Relaxed crystal structures

AuAlWO6 (Pmma), relaxed in r2SCAN:
{"group": "Pmma", "cell": {"a": 12.548, "b": 6.235, "c": 3.003}, "sites": [["Au", "2a", 0, 0, 0], ["Al", "2e", 0.25, 0, 0.4924], ["W", "2f", 0.25, 0.5, 0.8944], ["O", "4i", 0.1025, 0, 0.4999], ["O", "4j", 0.1478, 0.5, 0.4841], ["O", "4k", 0.25, 0.1983, -0.0009]]}

AuAlWO6 (Pc), relaxed in r2SCAN:
{"group": "Pn", "cell": {"a": 4.609, "b": 4.604, "c": 9.293, "beta": 92.9}, "sites": [["Au", "2a", 0, 0.254, 0], ["Al", "2a", 0.0094, 0.288, 0.3336], ["W", "2a", 0.0145, 0.2141, 0.6719], ["O", "2a", 0.1861, 0.0876, 0.1776], ["O", "2a", 0.7959, 0.5265, 0.2048], ["O", "2a", 0.1757, 0.0603, 0.4929], ["O", "2a", 0.8175, 0.4316, 0.5026], ["O", "2a", 0.2002, -0.0422, 0.7869], ["O", "2a", 0.7955, 0.4187, 0.8214]]}

AuAlWO6 (C2), no spin, relaxed in r2SCAN:
{"group": "C2", "cell": {"a": 5.407, "b": 8.313, "c": 4.718, "beta": 102.71}, "sites": [["Au", "2b", 0, 0, 0.5], ["Al", "2a", 0, 0.3271, 0], ["W", "2a", 0, 0.6583, 0], ["O", "4c", 0.4304, 0.0014, 0.2304], ["O", "4c", 0.8538, 0.1783, 0.2214], ["O", "4c", 0.8438, 0.8277, 0.215]]}

AuAlWO6 (P2/c), relaxed in r2SCAN:
{"group": "P2/c", "cell": {"a": 6.244, "b": 3, "c": 12.391, "beta": 97.37}, "sites": [["Au", "2a", 0, 0, 0], ["Al", "2e", 0, 0.4925, 0.25], ["W", "2f", 0.5, 0.8951, 0.25], ["O", "4g", 0.0475, 0.4999, 0.401], ["O", "4g", 0.5291, 0.484, 0.3543], ["O", "4g", 0.8014, 0.9992, 0.2497]]}

AuAlWO6 (P-1), relaxed in r2SCAN:
{"group": "P-1", "cell": {"a": 5.685, "b": 4.565, "c": 8.985, "alpha": 111.55, "beta": 80.95, "gamma": 94.09}, "sites": [["Au", "1a", 0, 0, 0], ["Au", "1d", 0.5, 0, 0], ["W", "2i", 0.7054, 0.8469, 0.3493], ["Al", "2i", 0.1808, 0.4112, 0.3597], ["O", "2i", 0.7129, -0.0748, 0.1376], ["O", "2i", 0.2115, 0.0665, 0.1639], ["O", "2i", 0.8761, 0.251, 0.4392], ["O", "2i", 0.365, 0.1788, 0.4483], ["O", "2i", 0.4565, 0.5829, 0.2826], ["O", "2i", 0.9588, 0.6119, 0.2773]]}

AuAlWO6 (P1), relaxed in r2SCAN:
{"group": "P1", "cell": {"a": 5.667, "b": 4.565, "c": 8.939, "alpha": 107.83, "beta": 81.09, "gamma": 89.75}, "sites": [["Au", "1a", 0, 0, 0], ["Au", "1a", 0.4972, -0.0044, -0.0003], ["W", "1a", 0.6652, 0.8322, 0.3464], ["Al", "1a", 0.1901, 0.3946, 0.3626], ["Al", "1a", 0.3104, 0.056, 0.6378], ["W", "1a", 0.8327, 0.5106, 0.6475], ["O", "1a", 0.7133, 0.9531, 0.1475], ["O", "1a", 0.2083, 0.081, 0.1626], ["O", "1a", 0.886, 0.2356, 0.4412], ["O", "1a", 0.3829, 0.144, 0.441], ["O", "1a", 0.4622, 0.5471, 0.2727], ["O", "1a", 0.9472, 0.6226, 0.2904], ["O", "1a", 0.2854, 0.0329, 0.8518], ["O", "1a", 0.7884, 0.8984, 0.8359], ["O", "1a", 0.1189, 0.7142, 0.5581], ["O", "1a", 0.6123, 0.8028, 0.5543], ["O", "1a", 0.5519, 0.3755, 0.7086], ["O", "1a", 0.0369, 0.3198, 0.7236]]}

AuAlWO6 (P21/m), no spin, relaxed in r2SCAN:
{"group": "P2_1/m", "cell": {"a": 5.72, "b": 16.731, "c": 4.556, "beta": 94.62}, "sites": [["Au", "2e", 0.3864, 0.25, 0.2649], ["Au", "2e", 0.8891, 0.25, 0.2819], ["W", "4f", 0.6773, 0.0733, 0.9483], ["Al", "4f", 0.1497, 0.0708, 0.5143], ["O", "4f", 0.6356, 0.1702, 0.214], ["O", "4f", 0.14, 0.17, 0.319], ["O", "4f", 0.8674, 0.0291, 0.2902], ["O", "4f", 0.3516, 0.0259, 0.2212], ["O", "4f", 0.4111, 0.1076, 0.7411], ["O", "4f", 0.9108, 0.1119, 0.7664]]}

AuAlWO6 (P222), relaxed in r2SCAN:
{"group": "P222", "cell": {"a": 7.358, "b": 7.34, "c": 7.46}, "sites": [["Au", "1b", 0.5, 0, 0], ["Au", "1f", 0.5, 0, 0.5], ["Au", "1e", 0.5, 0.5, 0], ["Au", "1g", 0, 0.5, 0.5], ["W", "4u", 0.2239, 0.2361, 0.2461], ["Al", "4u", 0.742, 0.7438, 0.7476], ["O", "4u", -0.007, 0.2859, 0.1972], ["O", "4u", 0.2017, -0.0026, 0.2849], ["O", "4u", 0.3025, 0.1886, 0.9972], ["O", "4u", 0.4988, 0.2012, 0.3156], ["O", "4u", 0.3071, 0.497, 0.1917], ["O", "4u", 0.194, 0.3089, 0.5002]]}

AuAlWO6 (P21/m), relaxed in r2SCAN:
{"group": "P2_1/m", "cell": {"a": 6.213, "b": 5.965, "c": 6.257, "beta": 97.41}, "sites": [["Au", "2e", 0.4989, 0.25, 0.9993], ["Al", "2a", 0, 0, 0], ["W", "2e", 0.9551, 0.25, 0.4944], ["O", "2e", 0.0005, 0.25, 0.1981], ["O", "2e", 0.0009, 0.25, 0.8019], ["O", "4f", 0.2061, 0.5009, 0.5283], ["O", "4f", 0.3021, 0.5009, 0.0491]]}

AuAlWO6 (P21/c), relaxed in r2SCAN:
{"group": "P2_1/c", "cell": {"a": 5.919, "b": 4.775, "c": 15.462, "beta": 100.63}, "sites": [["Au", "2a", 0, 0, 0], ["Au", "2b", 0.5, 0, 0], ["W", "4e", 0.3164, 0.3827, 0.1738], ["Al", "4e", 0.8325, 0.3488, 0.1783], ["O", "4e", 0.2906, 0.0627, 0.0843], ["O", "4e", 0.791, 0.0838, 0.084], ["O", "4e", 0.0527, 0.5313, 0.1207], ["O", "4e", 0.5495, 0.5113, 0.1245], ["O", "4e", 0.1257, 0.1421, 0.2348], ["O", "4e", 0.6222, 0.1429, 0.2337]]}

AuAlWO6 (C2/m), relaxed in r2SCAN:
{"group": "C2/m", "cell": {"a": 12.514, "b": 5.965, "c": 6.214, "beta": 97.34}, "sites": [["Au", "2c", 0, 0, 0.5], ["Au", "2d", 0, 0.5, 0.5], ["Al", "4g", 0, 0.2496, 0], ["W", "4i", 0.2474, 0, 0.9551], ["O", "4i", 0.0991, 0, 0.0003], ["O", "4i", 0.4011, 0, 0.0008], ["O", "8j", 0.264, 0.2509, 0.206], ["O", "8j", 0.0244, 0.25, 0.302]]}

AuAlWO6 (Pbcm), relaxed in r2SCAN:
{"group": "Pbcm", "cell": {"a": 6.257, "b": 12.317, "c": 5.965}, "sites": [["Au", "4d", 0.0006, -0.0006, 0.25], ["Al", "4c", 0.064, 0.25, 0], ["W", "4d", 0.5633, 0.2275, 0.25], ["O", "4d", 0.2626, 0.2502, 0.25], ["O", "4d", 0.8664, 0.2504, 0.25], ["O", "8e", 0.566, 0.3531, -0.0009], ["O", "8e", 0.0751, 0.0989, 0.0009]]}

AuAlWO6 (C2/m), relaxed in r2SCAN:
{"group": "C2/m", "cell": {"a": 7.354, "b": 20.223, "c": 6.247, "beta": 106.67}, "sites": [["Au", "2a", 0, 0, 0], ["Au", "2b", 0, 0.5, 0], ["Au", "4i", 0.2466, 0, 0.5053], ["Al", "8j", 0.1684, 0.3469, 0.1895], ["W", "8j", 0.1794, 0.1658, 0.2161], ["O", "8j", 0.0895, 0.1544, 0.8618], ["O", "8j", 0.0978, 0.3478, 0.8709], ["O", "8j", 0.1645, 0.0599, 0.2351], ["O", "8j", 0.1706, 0.2528, 0.1952], ["O", "8j", 0.1725, 0.4398, 0.2235], ["O", "8j", 0.2403, 0.3421, 0.4914]]}

AuAlTeO6 (C2/m), no spin, relaxed in r2SCAN:
{"group": "C2/m", "cell": {"a": 7.544, "b": 20.018, "c": 6.231, "beta": 107.11}, "sites": [["Au", "2a", 0, 0, 0], ["Au", "2b", 0, 0.5, 0], ["Au", "4i", 0.2523, 0, 0.5099], ["Al", "8j", 0.1635, 0.342, 0.2015], ["Te", "8j", 0.1814, 0.162, 0.2027], ["O", "8j", 0.0913, 0.152, 0.866], ["O", "8j", 0.0967, 0.3491, 0.8779], ["O", "8j", 0.1745, 0.0598, 0.223], ["O", "8j", 0.1725, 0.252, 0.1976], ["O", "8j", 0.175, 0.44, 0.2208], ["O", "8j", 0.2415, 0.3477, 0.4965]]}

AuAlTeO6 (P2/m), no spin, relaxed in r2SCAN:
{"group": "P2/m", "cell": {"a": 6.223, "b": 2.979, "c": 6.259, "beta": 97.53}, "sites": [["Au", "1a", 0, 0, 0], ["Al", "1e", 0.5, 0.5, 0], ["Te", "1g", 0.5, 0, 0.5], ["O", "2m", 0.4999, 0, 0.8054], ["O", "2n", 0.1975, 0.5, 0.95], ["O", "2n", 0.2935, 0.5, 0.4703]]}

AuAlWO6 (C2/m), relaxed in r2SCAN+rVV10:
{"group": "C2/m", "cell": {"a": 7.323, "b": 20.165, "c": 6.235, "beta": 106.55}, "sites": [["Au", "2a", 0, 0, 0], ["Au", "2b", 0, 0.5, 0], ["Au", "4i", 0.2463, 0, 0.5056], ["Al", "8j", 0.1684, 0.347, 0.1893], ["W", "8j", 0.1793, 0.1658, 0.2164], ["O", "8j", 0.09, 0.1542, 0.862], ["O", "8j", 0.0973, 0.3481, 0.8702], ["O", "8j", 0.165, 0.0599, 0.2351], ["O", "8j", 0.1702, 0.253, 0.1944], ["O", "8j", 0.1737, 0.4399, 0.2231], ["O", "8j", 0.2403, 0.3421, 0.4909]]}
